Relaxed structures from a DFT study of N on O's site next to a vacancy of In in In2O3 (Ia-3)

They can include metastable forms, forms that only their symmetry keeps from distorting, and reference structures, such as a clean host or a free molecule. Many lattices were held, and may come from another functional. Learned potentials proposed many of the starting structures, and made any amorphous part.

A supercell with the defect (31 In, 1 N and 47 O atoms, charge +2), relaxed in r2SCAN:
79
Lattice="0 10.157 0 0 0 -10.157 -10.157 0 0" pbc="T T T"
In -5.156 0.034 -10.146
In -0.011 0.129 -10.051
In -10.106 4.985 -10.098
In -7.524 7.851 -10.086
In -2.702 7.367 -9.999
O -6.542 1.333 -9.191
O -3.65 3.748 -9.197
O -8.728 6.376 -9.19
O -1.428 8.856 -9.158
O -1.367 6.076 -8.866
O -1.025 1.497 -8.801
O -9.163 3.596 -8.81
O -4.182 6.482 -8.782
O -6.039 8.724 -8.79
O -8.812 9.159 -8.839
O -3.76 0.972 -8.735
O -6.418 4.102 -8.733
In -5.092 2.544 -7.956
In -0.003 7.612 -7.976
In -2.245 0.041 -7.569
In -2.884 5.05 -7.633
In -7.955 5.06 -7.577
In -7.25 10.132 -7.618
In -0.008 2.587 -7.239
In -5.147 7.579 -7.221
O -8.786 0.993 -6.616
O -1.335 4.144 -6.514
O -6.465 6.044 -6.459
O -9.221 6.534 -6.454
O -3.738 9.134 -6.49
O -6.025 1.399 -6.425
O -4.1 3.622 -6.42
O -0.987 8.743 -6.343
O -3.693 6.363 -6.105
O -1.384 1.314 -6.007
O -8.749 3.745 -6.042
O -6.512 8.811 -5.999
In -2.54 7.811 -5.157
In -9.997 10.156 -5.206
In -7.579 2.229 -5.128
In -2.529 2.894 -5.086
In -5.101 5.061 -5.093
In -5.033 10.147 -5.088
In -10.152 5.161 -5.023
In -7.694 7.292 -4.992
O -3.603 1.321 -4.095
O -6.481 3.721 -4.122
O -1.52 6.386 -4.112
O -8.762 8.912 -4.104
O -9.173 1.462 -3.805
O -0.983 3.653 -3.755
O -6.354 0.953 -3.668
O -3.765 4.097 -3.658
O -8.706 5.939 -3.731
O -5.959 6.552 -3.742
O -3.831 8.74 -3.689
In -5.082 2.555 -2.903
In -7.943 0.018 -2.648
In -7.268 5.074 -2.563
In -2.225 5.086 -2.627
In -2.971 0.073 -2.445
In -10.142 2.558 -2.257
In -5.036 7.605 -2.207
N -0.384 7.912 -1.81
O -1.33 0.926 -1.481
O -6.046 3.653 -1.353
O -8.81 4.062 -1.41
O -3.581 6.11 -1.369
O -0.612 6.738 -1.438
O -9.467 8.409 -1.36
O -6.563 9.135 -1.414
O -4.142 1.466 -1.307
O -8.752 1.243 -1.026
O -1.415 3.817 -1.007
O -6.427 6.392 -0.979
O -3.751 8.856 -0.925
In -2.558 2.243 -0.006
In -7.605 2.865 -0.017
In -5.063 5.046 -0.012

A supercell with the defect (31 In, 1 N and 47 O atoms, charge +2), relaxed in HSE06:
79
Lattice="0 10.157 0 0 0 -10.157 -10.157 0 0" pbc="T T T"
In -5.159 0.035 -10.135
In -10.103 4.981 -10.096
In -7.523 7.85 -10.083
In -0.022 0.13 -10.049
In -2.712 7.366 -9.989
O -6.543 1.331 -9.187
O -3.651 3.751 -9.191
O -8.724 6.374 -9.186
O -1.44 8.855 -9.146
O -1.366 6.08 -8.869
O -1.032 1.496 -8.806
O -9.159 3.597 -8.814
O -4.184 6.479 -8.778
O -6.05 8.722 -8.786
O -8.822 9.156 -8.843
O -3.762 0.981 -8.727
O -6.418 4.092 -8.732
In -0.006 7.612 -7.976
In -5.093 2.545 -7.95
In -2.248 0.042 -7.563
In -2.884 5.048 -7.63
In -7.952 5.062 -7.577
In -7.252 10.132 -7.619
In -0.006 2.587 -7.247
In -5.149 7.581 -7.218
O -8.781 1 -6.618
O -1.336 4.133 -6.52
O -6.464 6.048 -6.457
O -9.222 6.537 -6.459
O -3.742 9.136 -6.483
O -6.033 1.4 -6.424
O -4.093 3.62 -6.418
O -0.994 8.747 -6.329
O -8.748 3.742 -6.059
O -3.699 6.365 -6.111
O -1.373 1.313 -6.016
O -6.507 8.813 -6.005
In -9.98 0.003 -5.218
In -2.547 7.805 -5.155
In -7.577 2.238 -5.128
In -2.524 2.887 -5.087
In -5.101 5.061 -5.093
In -5.033 10.154 -5.089
In -10.154 5.156 -5.031
In -7.691 7.292 -4.995
O -3.602 1.32 -4.088
O -6.473 3.72 -4.119
O -1.534 6.365 -4.126
O -8.742 8.927 -4.113
O -9.161 1.468 -3.808
O -0.987 3.647 -3.756
O -8.68 5.908 -3.768
O -6.347 0.962 -3.669
O -3.765 4.088 -3.662
O -5.952 6.553 -3.738
O -3.817 8.745 -3.681
In -5.081 2.559 -2.901
In -7.933 0.028 -2.651
In -7.265 5.072 -2.563
In -2.232 5.079 -2.633
In -2.988 0.081 -2.432
In -10.142 2.558 -2.26
In -5.034 7.603 -2.204
N -0.365 7.9 -1.813
O -1.34 0.929 -1.483
O -6.053 3.655 -1.351
O -8.81 4.057 -1.407
O -3.573 6.112 -1.363
O -0.597 6.741 -1.446
O -9.47 8.402 -1.355
O -6.57 9.135 -1.407
O -4.145 1.471 -1.298
O -8.765 1.24 -1.028
O -1.411 3.818 -1.012
O -6.421 6.393 -0.981
O -3.766 8.854 -0.919
In -2.561 2.25 -0.002
In -7.607 2.862 -0.017
In -5.068 5.044 -0.007

A supercell with the defect (31 In, 1 N and 47 O atoms, charge +2), relaxed in PBEsol:
79
Lattice="0 10.157 0 0 0 -10.157 -10.157 0 0" pbc="T T T"
In -5.156 0.032 -10.146
In -10.106 4.984 -10.098
In -7.526 7.852 -10.087
In -0.012 0.131 -10.049
In -2.705 7.363 -9.995
O -6.54 1.332 -9.188
O -3.653 3.745 -9.197
O -8.73 6.376 -9.185
O -1.427 8.854 -9.156
O -1.367 6.076 -8.866
O -1.028 1.497 -8.799
O -9.159 3.597 -8.809
O -4.185 6.475 -8.78
O -6.042 8.722 -8.79
O -8.813 9.158 -8.839
O -3.757 0.972 -8.739
O -6.418 4.097 -8.736
In -5.09 2.541 -7.958
In -0.004 7.612 -7.976
In -2.241 0.041 -7.568
In -2.885 5.047 -7.634
In -7.954 5.06 -7.578
In -7.248 10.129 -7.617
In -0.007 2.588 -7.239
In -5.147 7.579 -7.219
O -8.781 0.998 -6.614
O -1.335 4.143 -6.511
O -6.467 6.046 -6.455
O -9.218 6.535 -6.451
O -3.736 9.132 -6.488
O -6.022 1.394 -6.427
O -4.096 3.621 -6.423
O -0.989 8.747 -6.342
O -3.696 6.363 -6.108
O -1.376 1.315 -6.008
O -8.75 3.746 -6.044
O -6.51 8.81 -5.998
In -2.541 7.811 -5.156
In -9.99 10.156 -5.207
In -7.576 2.228 -5.13
In -2.525 2.894 -5.087
In -5.101 5.059 -5.096
In -5.029 10.147 -5.086
In -10.152 5.162 -5.027
In -7.693 7.293 -4.991
O -3.599 1.321 -4.091
O -6.477 3.72 -4.123
O -1.513 6.393 -4.109
O -8.768 8.908 -4.094
O -9.168 1.466 -3.804
O -0.982 3.66 -3.754
O -6.353 0.958 -3.675
O -3.763 4.093 -3.666
O -8.71 5.944 -3.73
O -5.962 6.549 -3.743
O -3.834 8.742 -3.69
In -5.08 2.554 -2.906
In -7.94 0.023 -2.65
In -7.267 5.073 -2.568
In -2.228 5.088 -2.63
In -2.969 0.072 -2.443
In -10.142 2.56 -2.254
In -5.037 7.604 -2.207
N -0.392 7.921 -1.798
O -1.331 0.934 -1.477
O -6.051 3.654 -1.357
O -8.809 4.062 -1.408
O -3.585 6.108 -1.368
O -0.621 6.739 -1.438
O -9.468 8.415 -1.356
O -6.563 9.135 -1.413
O -4.145 1.463 -1.308
O -8.754 1.244 -1.026
O -1.414 3.819 -1.013
O -6.428 6.393 -0.985
O -3.752 8.852 -0.926
In -2.559 2.242 -0.01
In -7.605 2.864 -0.018
In -5.066 5.044 -0.014

A supercell with the defect (31 In, 1 N and 47 O atoms, charge +2), relaxed in RPBE:
79
Lattice="0 10.157 0 0 0 -10.157 -10.157 0 0" pbc="T T T"
In -10.112 4.985 -10.101
In -7.525 7.852 -10.093
In 0.001 0.136 -10.047
In -2.7 7.363 -10
O -6.55 1.324 -9.191
O -3.64 3.745 -9.203
O -8.725 6.371 -9.194
O -1.429 8.864 -9.169
O -1.365 6.073 -8.857
O -1.025 1.512 -8.805
O -9.165 3.585 -8.811
O -4.191 6.481 -8.782
O -6.03 8.713 -8.794
O -8.808 9.159 -8.833
O -3.762 0.965 -8.739
O -6.413 4.104 -8.726
In -5.09 2.538 -7.962
In -0.004 7.614 -7.98
In -2.243 0.041 -7.576
In -2.886 5.047 -7.635
In -7.958 5.059 -7.578
In -7.247 10.124 -7.613
In -0.01 2.589 -7.229
In -5.151 7.575 -7.212
O -8.797 0.984 -6.618
O -1.328 4.159 -6.514
O -6.469 6.042 -6.457
O -3.744 9.131 -6.503
O -6.016 1.397 -6.419
O -4.102 3.61 -6.418
O -9.22 6.547 -6.446
O -0.986 8.738 -6.35
O -3.682 6.355 -6.094
O -1.395 1.309 -5.999
O -8.743 3.753 -6.028
O -6.532 8.815 -5.98
In -2.529 7.816 -5.158
In -10.016 10.151 -5.19
In -7.579 2.216 -5.131
In -2.528 2.9 -5.086
In -5.106 5.056 -5.094
In -5.025 10.138 -5.081
In -10.149 5.175 -5.017
In -7.708 7.298 -4.977
O -3.581 1.31 -4.099
O -6.494 3.72 -4.121
O -1.485 6.431 -4.082
O -8.824 8.883 -4.069
O -9.178 1.471 -3.808
O -0.978 3.658 -3.76
O -5.963 6.565 -3.754
O -6.352 0.939 -3.66
O -3.769 4.101 -3.651
O -8.746 5.98 -3.676
O -3.829 8.727 -3.697
In -5.079 2.544 -2.906
In -7.956 0.009 -2.649
In -7.272 5.077 -2.568
In -2.222 5.101 -2.632
In -2.932 0.053 -2.461
In -10.138 2.565 -2.255
In -5.035 7.607 -2.21
N -0.396 7.943 -1.836
O -1.298 0.917 -1.504
O -6.045 3.638 -1.353
O -8.815 4.072 -1.415
O -3.593 6.104 -1.374
O -0.644 6.768 -1.441
O -9.461 8.426 -1.382
O -6.553 9.132 -1.427
O -4.13 1.459 -1.318
O -8.732 1.243 -1.021
O -1.427 3.823 -1.013
O -6.437 6.385 -0.985
O -3.73 8.857 -0.931
In -5.155 0.032 -0.002
In -2.555 2.237 -0.021
In -7.604 2.866 -0.018
In -5.061 5.04 -0.019
